Relaxed structures: Fm-3m Cu(111) on Fm-3m SrCl2(111)

4 cells of Cu(111) on 1 of SrCl2(111), with [1-10] along [10-1]; the film is strained by −2.5% and −2.5% in the plane and +1.6% along its normal. The learned potential PET-MAD placed the film on the substrate, for up to three pairs of terminations. DFT then relaxed up to 6 Å on each side of the interface, with the rest of the substrate held and the rest of the film rigid, and the same atoms of each slab alone.

The interface (Cl10Cu24Sr5), relaxed in r2SCAN+rVV10:
39
Lattice="4.923 0 0 -2.4615 4.2634 0 0 0 44.8" pbc="T T F"
Cl 2.463 1.424 6.973
Sr -0.002 2.84 8.076
Cl 0.001 0.001 9.075
Cl -0.001 2.842 11.073
Sr 0 0 12.073
Cl 2.462 1.421 13.078
Cl 0 0 15.088
Sr 2.462 1.421 16.092
Cl 0 2.842 17.097
Cl 2.462 1.421 19.107
Sr 0 2.842 20.112
Cl 0.001 0.001 21.1
Cl 0.004 2.847 23.088
Sr 0.006 0.003 24.069
Cl 2.466 1.426 24.951
Cu 2.474 1.533 27.445
Cu 0.012 1.534 27.567
Cu -1.221 3.664 27.569
Cu 1.244 3.663 27.569
Cu 1.252 0.829 29.604
Cu 3.694 0.829 29.603
Cu 2.473 2.944 29.605
Cu 0.011 2.955 29.622
Cu -0.027 0.135 31.674
Cu 2.435 0.135 31.696
Cu -1.257 2.267 31.695
Cu 1.204 2.267 31.695
Cu -0.054 1.572 33.769
Cu 2.408 1.572 33.769
Cu -1.285 3.704 33.769
Cu 1.177 3.704 33.769
Cu 1.172 0.854 35.829
Cu 3.634 0.854 35.829
Cu -0.058 2.986 35.829
Cu 2.403 2.986 35.829
Cu -0.058 0.144 37.893
Cu 2.404 0.144 37.893
Cu -1.288 2.276 37.893
Cu 1.173 2.276 37.893

The strained slab of Fm-3m Cu(111) alone (Cu24), relaxed in r2SCAN+rVV10:
24
Lattice="4.923 0 0 -2.4615 4.2634 0 0 0 24" pbc="T T F"
Cu 0.025 1.534 6.809
Cu 2.487 1.534 6.809
Cu -1.206 3.666 6.809
Cu 1.256 3.666 6.809
Cu 1.259 0.822 8.878
Cu 3.721 0.822 8.878
Cu 0.028 2.953 8.878
Cu 2.49 2.953 8.878
Cu 0.006 0.123 10.957
Cu 2.468 0.123 10.957
Cu -1.225 2.255 10.957
Cu 1.237 2.255 10.957
Cu -0.004 1.549 13.032
Cu 2.458 1.549 13.032
Cu -1.235 3.681 13.032
Cu 1.227 3.681 13.032
Cu 1.222 0.831 15.091
Cu 3.684 0.831 15.091
Cu -0.008 2.963 15.091
Cu 2.453 2.963 15.091
Cu -0.008 0.121 17.155
Cu 2.454 0.121 17.155
Cu -1.238 2.252 17.155
Cu 1.223 2.252 17.155
